Relaxed surfaces of TlBa2ReO6 (P21/c)

Miller indices refer to the conventional cell with roughly a = 10.7 Å, b = 6.4 Å, c = 10.4 Å, beta = 110.8°. A slab's termination, or an adsorbate's site, needn't be the most stable one. Unless it was free, the lattice is the bulk crystal's, which may come from another functional.

A (11-1) slab (16 Ba, 48 O, 8 Re and 8 Tl atoms), relaxed in r2SCAN with the first 32 atoms held:
80
Lattice="11.9933 0 0 -5.7128 10.7907 0 0 0 25.7781" pbc="T T F"
O -1.385 10.1 10.967
Ba 3.211 1.887 11.108
O 4.402 4.325 11.104
O 4.734 9.642 11.161
O 3.229 7.465 11.253
Ba 8.86 1.737 11.513
O -1.471 3.998 11.478
O 6.984 4.809 11.5
O 6.086 2.313 11.589
O 2.153 9.866 11.744
O 0.956 2.957 11.762
Ba 6.004 7.357 11.824
Ba 0.355 7.788 11.808
O -3.617 8.964 12.056
Tl 0.348 0.179 12.405
Tl 2.508 5.09 12.755
Tl -2.508 6.022 13.023
Tl 5.364 0.142 13.373
O 3.617 2.148 13.722
O 9.841 1.246 14.034
Ba -0.355 3.323 13.97
Ba 5.99 3.755 13.954
O -0.956 8.155 14.016
O 5.908 8.799 14.189
O 5.009 6.303 14.278
O 1.471 7.114 14.3
Ba 3.133 9.375 14.265
O 8.764 3.646 14.525
O 7.259 1.47 14.617
O 7.591 6.787 14.674
Ba -3.211 9.225 14.67
O 1.385 1.012 14.811
Tl 9.862 2.522 7.934
Tl -0.448 7.207 8.372
O -2.015 9.251 8.65
O -1.055 4.447 8.888
O 4.119 8.319 8.949
Ba 5.978 10.273 8.911
O 5.905 5.129 9.126
O 5.004 2.58 9.205
O 1.47 3.402 9.249
Ba 6.036 0.157 9.253
Ba 3.16 5.643 9.268
O 3.048 10.732 9.413
O 7.639 3.094 9.537
O 1.489 8.544 9.512
Ba 8.645 5.575 9.564
O 7.654 8.146 9.634
O -0.78 1.99 9.845
O -3.816 10.693 10.026
Re 0.023 3.719 10.298
Re 6.006 3.702 10.257
Re -2.872 9.111 10.278
Re 3.138 9.084 10.29
O -1.902 7.459 10.519
O 0.716 5.432 10.658
O -0.716 5.68 15.12
O 1.902 3.653 15.259
Re 2.872 2.001 15.5
Re 8.855 2.028 15.489
Re -0.023 7.393 15.48
Re 5.987 7.41 15.521
O 3.816 0.419 15.752
O 0.78 9.122 15.934
O 4.339 2.966 16.144
Ba 3.348 5.537 16.214
O 4.354 8.018 16.241
O 10.504 2.568 16.266
O 8.945 0.38 16.366
Ba 11.67 0.164 16.525
Ba 8.833 5.469 16.51
O -1.47 7.71 16.529
O 6.989 8.531 16.573
O 6.088 5.983 16.652
O 7.874 2.793 16.83
Ba 6.016 0.839 16.867
O 1.055 6.665 16.89
O 2.015 1.861 17.128
Tl 0.448 3.905 17.406
Tl 2.131 8.59 17.844

A (001) slab (16 Ba, 48 O, 8 Re and 8 Tl atoms), relaxed in r2SCAN:
80
Lattice="6.3221 0 0 0 10.7664 0 0 0 34.8344" pbc="T T F"
Tl 3.234 5.229 7.967
O 5.636 3.169 8.378
Ba 3.644 1.532 8.947
O 2.053 10.039 8.897
O 3.28 7.587 9.046
O 1.134 5.115 9.193
Ba 6.008 7.377 9.292
O 4.689 9.869 9.356
O 1.443 2.532 9.906
Re 0.004 3.737 9.949
O 4.917 5.082 10.001
Re 3.104 9.145 10.048
O 5.268 2.451 10.865
O 1.576 8.403 10.932
Ba 0.196 0.039 11.27
O 3.007 10.62 11.274
Ba 2.69 5.956 11.38
O 4.237 8.261 11.398
O 0.607 4.353 11.643
Tl 2.81 2.49 12.267
Tl 5.893 6.901 12.866
O 3.919 5.007 13.405
O 1.005 1.15 13.598
Ba 3.34 9.365 13.678
Ba 5.945 3.469 13.835
O 6.116 9.567 13.819
O 2.097 6.846 14.065
O 4.747 1.035 14.277
Re 0.019 0.278 14.954
O 1.869 4.285 14.975
Re 3.195 5.638 15.022
O 4.52 6.991 15.05
O 1.627 10.31 15.62
O 4.292 4.433 15.97
O 0.25 1.75 16.102
Ba 0.485 7.871 16.122
Ba 3.005 1.945 16.195
O 5.365 10.179 16.301
O 2.458 6.261 16.63
Tl 0.43 4.435 17.213
Tl 3.591 8.761 17.621
O 5.619 6.935 18.204
O 2.204 3.017 18.534
Ba 6.166 0.484 18.639
O 3.411 0.68 18.732
Ba 3.646 5.324 18.712
O 1.131 8.763 18.864
O 4.788 2.886 19.215
O 1.359 6.205 19.784
Re 0.034 7.558 19.812
Re 3.18 2.151 19.88
O 5.03 8.911 19.86
O 1.586 1.394 20.557
O 5.258 6.35 20.769
O 2.955 3.629 21.015
Ba 2.784 9.727 20.999
O 4.166 1.28 21.236
Ba 0.179 3.831 21.157
O 0.758 8.189 21.429
Tl 2.732 6.294 21.969
Tl 5.971 10.706 22.567
O 3.768 8.843 23.191
O 1.076 4.935 23.437
Ba 5.851 7.24 23.454
Ba 3.357 2.39 23.565
O 6.168 2.576 23.561
O 4.737 4.793 23.902
O 2.107 10.745 23.97
Re 6.265 4.051 24.787
O 1.756 8.114 24.833
Re 3.165 9.459 24.886
O 4.604 10.664 24.928
O 1.528 3.327 25.479
Ba 2.847 5.819 25.543
O 4.295 8.081 25.641
O 0.119 5.609 25.789
Ba 0.483 0.897 25.887
O 5.214 3.157 25.937
O 2.475 10.027 26.456
Tl 0.073 7.967 26.867

A (100) slab (16 Ba, 48 O, 8 Re and 8 Tl atoms), relaxed in r2SCAN with the first 44 atoms held:
80
Lattice="6.3221 0 0 0 10.4454 0 0 0 35.8812" pbc="T T F"
O 2.168 3.704 13.548
O 0.993 8.927 13.548
Ba 2.969 1.134 13.711
Ba 0.192 6.356 13.711
O 0.207 1.005 13.91
O 4.759 4.251 13.916
O 2.954 6.228 13.91
O 4.725 9.473 13.916
Re 3.161 4.616 14.857
Re 0 9.839 14.857
O 3.368 3.005 15.803
O 1.564 4.982 15.797
O 6.115 8.228 15.803
O 1.598 10.205 15.797
Ba 6.13 2.876 16.002
Ba 3.353 8.099 16.002
O 5.329 0.306 16.165
O 4.154 5.529 16.165
Tl 3.543 1.052 17.941
Tl 5.94 6.274 17.941
Ba 2.729 4.524 18.244
Ba 0.432 9.747 18.244
O 1.105 2.234 18.407
O 2.056 7.456 18.407
O 5 3.197 18.626
O 4.483 8.42 18.626
O 5.597 0.94 19.867
Re 0 2.673 19.877
O 0.725 4.406 19.887
O 3.886 6.163 19.867
Re 3.161 7.896 19.877
O 2.436 9.629 19.887
O 1.322 2.15 21.128
O 1.839 7.372 21.128
O 5.217 3.113 21.347
O 4.266 8.335 21.347
Ba 3.593 0.822 21.51
Ba 5.89 6.045 21.51
Tl 2.779 4.295 21.813
Tl 0.382 9.518 21.813
O 0.993 5.041 23.589
O 2.168 10.263 23.589
Ba 0.192 2.47 23.752
Ba 2.969 7.693 23.752
Tl 3.952 4.896 7.826
Ba 0.673 2.906 8.347
O 2.283 0.752 8.436
Ba 2.745 8.509 8.384
O 1.246 6.01 8.474
O 4.855 6.944 8.75
O 4.893 1.513 8.944
O 2.844 3.116 9.502
O 5.612 4.661 9.634
Re 0.052 6.436 9.818
O 0.672 8.183 9.776
Re 3.342 1.297 9.865
O 3.746 9.934 10.187
O 1.791 1.178 11.026
O 1.255 5.863 11.114
Ba 3.607 4.621 11.438
O 5.259 6.788 11.356
Ba 6.068 10.002 11.359
O 4.243 1.793 11.466
Tl 0.304 3.019 11.896
Tl 3.009 8.033 11.955
O 4.736 5.545 23.919
O 4.741 0.377 23.997
O 2.914 2.324 23.95
O 0.212 7.55 23.97
Re 3.118 0.725 24.991
Re 0.019 5.947 24.983
Ba 3.322 4.272 25.615
Ba 6.074 9.378 25.718
O 1.47 1.113 25.835
O 6.087 4.229 25.811
O 1.588 6.273 25.834
O 3.359 9.569 25.822
O 4.142 1.7 26.207
O 5.272 6.805 26.151
Tl 6.254 2.463 27.464

A (210) slab (24 Ba, 72 O, 12 Re and 12 Tl atoms), relaxed in r2SCAN with the first 44 atoms held:
120
Lattice="10.4454 0 0 -3.8861 16.1459 0 0 0 27.4225" pbc="T T F"
Ba 3.188 4.89 11.599
Ba 1.539 1.209 11.66
Ba 6.356 13.455 11.832
Tl -2.264 10.222 11.922
O 1.005 13.566 11.997
O 6.12 4.464 12.145
O 4.826 6.805 12.15
Ba 4.708 9.397 12.191
O -1.519 12.725 12.202
O 9.415 0.682 12.286
O 1.776 8.769 12.482
Re 6.559 6.244 12.609
Re -0.606 14.317 12.609
O 0.897 3.719 12.736
O 3.704 11.806 12.933
Ba 8.41 3.091 13.028
O 0.306 15.908 13.016
O 8.293 5.683 13.068
O 6.999 8.024 13.074
O -2.218 15.067 13.221
Tl 4.938 2.265 13.296
Ba 2.876 15.179 13.387
Ba -0.514 7.597 13.619
Ba 1.134 11.279 13.559
O 6.228 11.415 13.705
O 3.07 4.342 14.132
O -0.241 13.651 14.34
O 4.982 13.678 14.318
O 1.86 1.955 14.418
O 6.036 5.987 14.411
Tl 2.958 7.149 14.363
Re 1.337 3.768 14.575
Re 4.616 11.841 14.575
O 7.083 1.55 14.739
O 0.813 5.581 14.732
Tl 10.16 0.388 14.787
O -0.972 10.032 14.81
O 4.251 10.005 14.832
O -0.397 3.194 15.018
O 3.005 12.268 15.445
Ba -0.698 16.085 15.53
Ba -2.347 12.403 15.591
Ba 6.356 8.504 15.763
Tl 8.181 5.272 15.854
O 2.114 3.145 7.313
O 5.183 11.676 7.606
O 4.065 1.597 8.053
O -2.305 11.845 8.131
Ba -0.402 2.93 8.181
Ba 4.054 14.249 8.18
Tl 3.102 7.702 8.299
O 6.769 9.668 8.467
Tl -2.623 15.051 8.526
O 8.876 5.106 8.644
Re 3.188 2.975 8.718
O 4.134 4.462 8.698
Re 6.523 11.415 8.696
O 1.781 13.906 8.822
O 7.699 0.692 8.936
Ba -1.823 7.676 8.926
O 0.718 8.786 8.884
O 6.364 13.33 9.231
Ba -0.15 12.575 9.585
O 1.628 3.183 9.737
Ba 6.75 4.161 9.674
O 10.212 0.416 9.761
Ba 5.11 0.016 9.913
O 3.031 9.319 10.126
O 3.835 2.422 10.449
Tl 3.067 11.879 10.354
O 8.815 2.568 10.464
O 1.895 6.995 10.479
O 6.135 11.134 10.466
Re 8.524 0.679 10.603
Re 1.274 8.769 10.628
Tl -0.259 5.348 10.801
O 7.104 6.513 10.828
O -1.025 14.949 10.831
O 4.279 15.022 10.791
O 0.857 10.604 10.916
O -0.451 8.176 11.098
O 6.925 1.109 11.503
O 2.502 15.506 15.888
O 1.013 8.727 16.018
Ba 4.751 4.306 16.247
O -1.494 7.758 16.218
O 5.475 11.855 16.213
O 4.931 1.682 16.413
O 1.773 3.779 16.4
Re 6.77 1.132 16.557
Re -0.618 9.409 16.582
O -2.708 14.858 16.697
O 8.532 0.675 16.902
O 7.136 2.847 17.11
O -2.277 10.159 17.081
O 0.207 11.013 17.112
Tl 1.181 13.715 17.09
Ba 4.785 14.197 17.155
Ba 1.134 6.356 17.395
Ba 2.973 10.52 17.419
O 5.945 6.587 17.54
Ba -0.544 2.798 17.62
O 5.001 8.871 17.906
O 3.645 5.768 18.071
O 6.297 0.392 18.25
O -0.918 5.202 18.245
O -2.836 12.949 18.185
O -1.187 16.119 18.229
O -0.451 8.793 18.359
O 2.898 13.041 18.499
Re -2.286 14.708 18.527
Re 4.506 7.272 18.622
Ba 8.125 6.98 18.923
O 2.896 8.008 18.918
Tl 4.403 1.634 18.959
Ba -1.254 11.371 19.204
O -3.666 15.353 19.343
O -1.12 13.976 19.681
Tl 2.401 14.657 20.06
O 5.294 7.094 20.154

A (11-2) slab (24 Ba, 72 O, 12 Re and 12 Tl atoms), relaxed in r2SCAN with the first 48 atoms held:
120
Lattice="12.4854 0 0 -2.8317 13.2585 0 0 0 28.4783" pbc="T T F"
O 5.916 9.15 11.879
O 3.676 1.405 12.002
Ba 10.111 9.581 12.056
O 7.967 2.438 12.173
O 0.326 9.087 12.194
O 1.571 3.078 12.482
O 4.075 4.019 12.5
O 1.431 6.7 12.562
O -1.207 6.925 12.567
Tl 7.144 11.513 12.565
Ba 6.259 0.349 12.696
Tl -0.01 12.205 12.654
Ba -0.095 0.937 13.226
O 6.238 6.842 13.154
O 9.684 0.757 13.306
Re 3.176 2.616 13.369
Re 9.419 2.616 13.369
O 9.154 4.476 13.432
Ba 6.448 4.296 13.512
O 9.768 11.649 13.584
Ba 0.094 4.884 14.042
Tl 3.531 6.286 14.084
O 2.278 1.214 14.238
Tl 8.862 6.979 14.173
O 4.728 11.566 14.17
O 2.09 11.792 14.176
O 4.781 2.155 14.256
O 3.195 9.404 14.544
O 10.871 2.795 14.565
O 2.677 3.828 14.736
Ba 5.895 8.91 14.682
O 8.261 2.387 14.832
Ba 0.395 9.052 14.942
O 10.09 9.341 14.859
O 7.766 10.76 15.063
Re 3.361 11.095 15.372
Re 9.604 11.095 15.372
O -1.043 11.43 15.68
Ba 6.327 13.138 15.801
O 1.293 6.544 15.911
O 9.118 12.849 15.885
O 6.877 5.103 16.008
Ba 3.659 0.021 16.062
O 11.168 6.136 16.178
O 3.527 12.785 16.2
O 4.772 6.776 16.487
O 7.276 7.717 16.505
O 4.632 10.398 16.567
Tl 1.341 2.868 7.683
O -1.926 11.148 8.165
O 2.133 12.183 8.298
O 4.889 12.559 8.363
Tl 9.558 8.855 8.452
O 8.13 12.523 8.496
O 0.847 0.531 8.742
Tl 4.119 7.744 8.729
O 3.28 3.143 8.912
Tl 5.638 3.318 9.077
Ba 0.478 10.251 9.316
Ba 6.452 10.501 9.322
Re 9.699 12.267 9.35
O 3.763 10.329 9.359
Re 3.516 12.228 9.444
Ba 3.322 0.632 9.634
O 6.545 7.923 9.569
O 6.083 0.755 9.902
O 8.907 10.539 10.033
Ba 9.395 0.87 10.208
O 1.581 7.882 10.195
O -1.101 8.17 10.173
O -1.196 11.877 10.501
O -0.038 5.739 10.556
Ba 2.579 4.973 10.7
O 2.226 11.803 10.915
O 4.934 12.206 10.923
O 8.942 13.075 10.883
Ba 9.683 5.54 11.025
O 6.879 5.602 10.961
O 4.543 7.021 11.028
Re 6.406 7.336 11.322
Re 0.197 7.384 11.323
O 8.25 7.707 11.666
Ba 3.258 9.531 11.832
O 10.546 2.833 11.919
Tl 0.427 2.096 16.339
Tl 6.121 2.667 16.485
O 1.978 10.589 16.61
Ba 9.485 3.992 16.717
Ba 3.079 4.624 17.219
O 9.454 10.551 17.242
O 0.356 4.441 17.314
Re 0.114 6.344 17.414
Re 6.366 6.3 17.406
O -0.131 8.221 17.419
O 3.097 2.048 17.538
Ba 9.65 7.92 17.482
Ba 3.157 8.336 17.615
O 10.794 1.904 17.917
O 8.003 2.09 18.076
Tl 6.668 9.771 18.097
Tl -0.258 10.679 18.124
O 5.474 4.903 18.271
O 7.928 5.889 18.337
O 1.591 6.433 18.517
Ba 9.192 12.778 18.564
O 6.497 13.127 18.643
O 5.784 7.558 18.672
O 1.114 13.194 18.664
O -1.056 6.109 18.796
Ba 3.708 13.227 18.875
Re 3.191 1.572 19.268
Re 9.504 1.576 19.401
O 2.475 3.184 19.705
O 9.598 3.413 19.656
Ba -0.242 3.689 19.688
O 1.762 0.689 19.851
Ba 7.028 3.844 19.918
O 4.751 1.89 20.097
O 10.904 1.192 20.437
O 8.139 1.351 20.554

A (111) slab (24 Ba, 72 O, 12 Re and 12 Tl atoms), relaxed in r2SCAN with the first 42 atoms held:
120
Lattice="12.2097 0 0 -0.051 12.4853 0 0 0 28.6404" pbc="T T F"
O 6.719 5.162 12.041
O 4.479 6.551 12.25
Ba 5.782 2.785 12.493
O 11.52 6.541 12.632
O 11.176 12.13 12.625
O 5.903 0.08 12.656
Ba 2.56 12.245 12.814
Ba 8.719 6.551 12.892
Ba 11.642 9.332 12.902
Ba 11.44 2.346 13.087
Ba 8.466 12.05 13.078
Ba 5.339 9.137 13.165
O 8.639 2.356 13.347
O 2.046 8.818 13.323
O 8.932 9.252 13.354
Ba 2.168 6.112 13.486
O 3.47 2.346 13.73
O 1.231 3.735 13.938
Tl 5.56 5.701 14.553
O 7.122 7.808 14.69
O 8.679 4.68 14.78
O 3.452 10.54 14.777
O 1.39 1.232 14.868
O 6.585 2.998 14.935
O 7.146 10.446 14.913
Tl 11.269 5.313 15.078
O 3.798 7.932 15.131
Re 2.338 2.841 15.164
Re 8.443 2.841 15.164
Re 2.312 9.084 15.164
Re 8.417 9.084 15.164
O 0.827 10.236 15.198
Tl 5.616 0.37 15.25
O 10.301 2.685 15.393
O 9.689 7.722 15.415
O 8.206 1.002 15.548
O 3.286 4.45 15.461
O 1.173 7.627 15.552
O 9.712 10.36 15.638
Tl 11.275 12.467 15.776
O 3.445 1.947 16.391
O 1.206 3.336 16.599
O 8.783 3.373 8.307
Ba 9.169 5.753 8.255
O 7.919 9.872 8.288
O 2.31 10.089 8.504
O 2.037 2.871 8.606
Ba -0.028 9.759 8.591
Ba 6.313 3.198 8.776
Ba 2.52 5.282 8.827
Ba 2.596 0.181 8.937
O 11.885 5.574 8.947
Ba 5.548 9.386 8.948
Ba 8.478 12.222 8.943
O 12.001 12.414 8.938
Ba 11.771 2.762 8.964
O 5.364 12.106 8.971
O 6.87 5.631 9.433
O 4.536 6.92 9.516
Tl 8.82 8.857 10.153
O 10.355 10.957 10.348
O 6.798 1.261 10.447
O 4.709 4.471 10.435
O 11.922 7.858 10.392
O 9.878 6.084 10.589
Tl 2.521 8.697 10.564
O 10.376 1.124 10.653
Re 11.746 6.048 10.798
Re 5.618 6.12 10.809
Re 5.566 12.27 10.809
Re 11.609 12.259 10.803
O 4.151 0.957 10.935
Tl 8.946 3.543 10.948
O 7.037 11.117 10.858
O 1.379 5.864 10.988
O 0.702 10.93 11.035
O 0.799 1.055 11.13
O 6.5 7.743 11.089
O 4.423 10.827 11.136
O 11.562 4.183 11.201
Tl 2.395 3.159 11.392
O 8.281 3.249 16.961
O 7.954 8.979 16.957
O 2.526 9.338 16.981
Ba 11.53 8.945 17.102
Ba 2.322 12.171 17.102
Ba 8.313 6.012 17.199
Ba 5.217 9.054 17.235
Ba 2.145 5.728 17.5
Ba 5.556 2.872 17.621
Ba 8.303 11.747 17.553
Ba 11.112 2.863 17.913
O 6.455 7.236 18.649
O 10.111 7.305 18.624
O 0.529 10.849 18.555
O 6.517 0.73 18.734
O 4.016 10.936 18.701
O 10.229 0.618 18.82
O 0.517 0.843 18.823
O 3.969 7.234 18.838
O 4.144 4.715 18.901
O 0.394 7.307 18.94
O 10.285 10.605 18.97
O 4.032 0.919 19.103
O 0.204 4.812 19.127
O 6.642 4.823 19.093
O 9.911 4.901 19.144
O 6.455 10.715 19.067
Re 11.491 11.941 19.333
Re 5.257 6.061 19.408
Re 5.245 12.073 19.447
Re 11.277 6.175 19.493
Tl 2.249 9.17 19.799
Tl 8.298 8.882 19.916
Tl 2.211 2.001 20.288
Tl 8.256 4.375 20.867
O 11.678 11.918 21.027
O 5.312 6.218 21.108
O 11.114 6.41 21.177
O 5.23 12.053 21.152

A (10-1) slab (16 Ba, 48 O, 8 Re and 8 Tl atoms), relaxed in r2SCAN with the first 40 atoms held:
80
Lattice="6.3221 0 0 0 11.9933 0 0 0 32.9665" pbc="T T F"
O 0.725 5.324 12.272
O 0.207 0.195 12.693
Ba 5.89 3.069 12.757
Ba 2.969 0.291 12.91
Ba 6.13 9.414 13.116
Ba 2.729 6.635 13.27
O 3.368 9.51 13.333
O 3.886 4.381 13.754
O 1.839 2.663 14.077
O 4.266 1.953 14.763
Tl 5.94 5.932 14.901
O 1.564 8.433 14.991
Re 3.161 3.424 15.199
O 4.154 7.827 15.248
Re 3.161 9.421 15.199
O 2.168 11.015 15.151
O 4.759 10.408 15.408
Tl 0.382 0.916 15.498
O 2.056 4.895 15.636
O 4.483 4.185 16.322
O 2.436 2.468 16.645
Ba 3.593 0.213 17.129
O 2.954 9.332 17.066
Ba 0.192 9.428 17.283
Ba 3.353 6.557 17.489
Ba 0.432 3.779 17.642
O 6.115 6.653 17.705
O 5.597 1.524 18.126
O 1.322 11.8 18.449
O 5.217 11.09 19.136
Tl 3.543 3.076 19.273
O 1.598 5.577 19.363
O 0.993 8.159 19.523
Re 0 0.568 19.572
O 5.329 4.97 19.62
Re 0 6.564 19.572
O 4.725 7.552 19.78
Tl 2.779 10.053 19.87
O 1.105 2.039 20.008
O 5 1.328 20.694
O 2.59 8.276 8.183
Ba 3.394 5.923 8.335
O 2.789 3.158 8.382
Ba 0.312 3.26 8.793
Ba 0.505 9.212 8.835
O 6.053 0.497 8.966
Ba 3.291 0.871 9.018
O 5.504 7.113 9.349
O 1.332 5.538 9.741
O 5.227 4.752 10.427
Tl 3.491 8.784 10.369
O 1.664 11.321 10.514
Re 0.048 0.235 10.8
O 1.119 1.834 10.793
O 5.495 10.627 10.81
Re 6.27 6.274 10.865
O 4.771 1.275 11.082
Tl 2.839 3.836 11.094
O 1.025 7.787 11.189
O 5.003 6.992 11.992
O 0.74 11.607 21.002
O 0.215 6.469 21.404
Ba 2.982 6.569 21.578
Ba 5.958 9.338 21.684
Ba 6.212 3.652 21.855
Ba 2.792 0.778 22.075
O 2.422 4.092 22.218
O 1.766 8.584 22.96
O 4.145 10.735 23.046
O 4.213 8.228 23.346
O 4.34 5.019 23.446
O 4.385 2.407 23.821
Re 2.966 9.6 23.834
O 1.715 2.432 23.878
Re 3.141 3.667 23.872
O 1.766 10.983 23.896
Tl 0.387 0.731 25.124
Tl 4.738 6.776 25.212
O 2.739 4.364 25.4
O 3.134 9.293 25.522

A (22-1) slab (32 Ba, 96 O, 16 Re and 16 Tl atoms), relaxed in r2SCAN with the first 64 atoms held:
160
Lattice="12.4854 0 0 -2.7818 19.5509 0 0 0 27.9607" pbc="T T F"
Re 0.185 5.457 11.809
Re 6.427 5.457 11.809
O 2.715 1.524 11.933
Tl -2.452 17.46 11.912
Ba -0.075 1.803 12.045
O 7.326 7.098 11.985
O 9.61 1.28 12.143
O 9.818 11.995 12.098
O 8.033 4.548 12.225
Ba 6.91 1.755 12.337
Tl 2.879 17.951 12.408
O 4.778 11.569 12.509
Ba 3.477 14.085 12.601
O 7.816 10.384 12.718
O 2.14 11.743 12.652
O 0.894 15.344 12.702
O 11.512 4.377 12.822
O 1.637 4.862 12.862
Ba 9.699 6.694 12.954
O -0.08 6.885 13.001
Re 3.411 10.459 13.167
Re 9.654 10.459 13.167
O 6.902 14.033 13.333
Ba 9.609 14.223 13.38
O 5.185 16.055 13.472
O 7.795 16.541 13.511
O 5.928 5.573 13.632
O -0.994 10.533 13.616
Ba 3.345 6.832 13.733
O 4.682 9.174 13.682
O 2.044 9.349 13.825
Tl 3.943 2.966 13.926
Ba -0.088 19.163 13.996
O -1.211 16.369 14.109
O -0.006 0.086 14.191
O 9.489 8.923 14.236
O -0.504 13.82 14.348
Ba 6.897 19.114 14.289
Tl 9.274 3.457 14.422
O 4.107 19.394 14.401
Re 0.394 15.46 14.525
Re 6.637 15.46 14.525
Tl 6.782 7.912 14.628
O 9.167 11.527 14.65
O 1.293 17.101 14.702
O 6.567 2.447 14.814
Ba 6.377 11.806 14.762
O 3.577 11.283 14.859
O 2 14.551 14.941
Tl -0.372 8.404 15.124
Ba 0.877 11.758 15.054
O 1.527 2.021 15.225
Ba 0.226 4.538 15.317
O 4.564 0.836 15.434
O 11.374 2.196 15.369
O 10.128 5.797 15.418
O 5.48 14.38 15.539
O 8.089 14.866 15.578
Ba 3.666 16.697 15.67
O 6.372 16.888 15.718
Re 0.16 0.911 15.883
Re 6.402 0.911 15.883
O 3.651 4.485 16.049
Ba 6.357 4.676 16.097
O 3.684 13.677 7.925
O 8.606 15.88 7.981
Ba 6.181 13.024 8.097
O 2.436 16.118 8.283
Tl 1.007 2.298 8.449
O 5.07 15.978 8.545
Ba 9.126 18.607 8.617
O 8.722 13.391 8.761
O 6.396 19.178 8.791
Ba 3.614 18.519 8.979
O 0.811 18.911 9.006
Tl 6.183 3.25 9.059
Re 3.622 15.04 9.106
O -1.378 14.186 9.175
Re 9.506 14.997 9.225
O 5.566 11.043 9.342
O 3.222 2.071 9.369
Ba 10.438 11.469 9.634
O -2.039 16.612 9.555
Ba 2.977 11.624 9.698
O 10.805 1.522 9.805
Tl 9.547 7.776 9.81
O 1.234 0.449 9.925
O 8.149 1.823 9.956
O 7.066 5.327 10.024
O 0.312 11.05 10.01
Ba 0.528 16.234 10.089
O 2.314 14.152 10.161
Ba 9.718 3.901 10.348
O 4.916 14.113 10.282
Re 9.392 0.443 10.4
Re 3.196 0.47 10.39
O 0.357 4.006 10.612
O 3.532 16.447 10.62
Ba 3.135 4.286 10.706
O 5.001 0.593 10.793
O 11.092 6.123 10.814
O 1.309 6.463 10.806
O 8.753 15.067 10.836
O 7.864 18.662 10.898
Ba 6.235 16.389 11.047
Ba 5.815 9.092 11.087
Tl 6.991 12.383 11.211
O 5.216 18.988 11.161
O 4.85 6.336 11.34
O 5.534 3.792 11.507
O 3.235 9.625 11.49
O 0.119 18.513 11.463
Ba 0.506 9.106 11.609
O 10.111 9.348 11.594
Tl 0.112 12.933 11.639
Ba 9.632 17.036 15.939
O 1.989 6.61 16.176
O 4.632 6.944 16.226
O 8.238 0.972 16.341
O -1.306 19.123 16.344
O -0.183 15.617 16.353
O 8.496 19.334 16.477
O 8.059 6.909 16.62
Ba 3.502 9.28 16.646
Ba 9.084 9.785 16.67
O -0.967 11.292 16.909
Tl -1.8 13.526 17.021
O 3.397 18.902 16.971
O 6.229 9.712 17.092
O 8.749 4.386 17.22
O 5.922 2.018 17.274
Ba 3.216 2.254 17.341
Re 3.397 5.868 17.337
Re 9.67 6.022 17.257
O 10.662 7.642 17.303
O 7.153 12.02 17.282
Tl 0.67 17.761 17.274
O 0.305 1.692 17.522
O 0.897 9.718 17.497
Ba 10.071 2.266 17.703
O 11.203 5.074 17.738
Ba 6.485 14.595 17.86
O 2.16 4.815 18.142
O 4.436 16.096 18.225
O 4.864 5.292 18.257
O 3.163 7.32 18.432
Tl 5.187 18.422 18.396
Ba 0.469 6.971 18.473
Ba 6.459 7.407 18.538
O 4.429 10.936 18.49
Re 6.178 11.054 18.523
Re -0.365 10.513 18.557
O 9.03 6.456 18.937
O 10.317 10.433 18.897
O 0.291 11.903 19.307
Tl 2.714 15.283 19.314
O 6.218 12.522 19.528
O 6.987 9.899 19.586
O -0.183 9.167 19.758
Tl 9.857 8.574 20.397
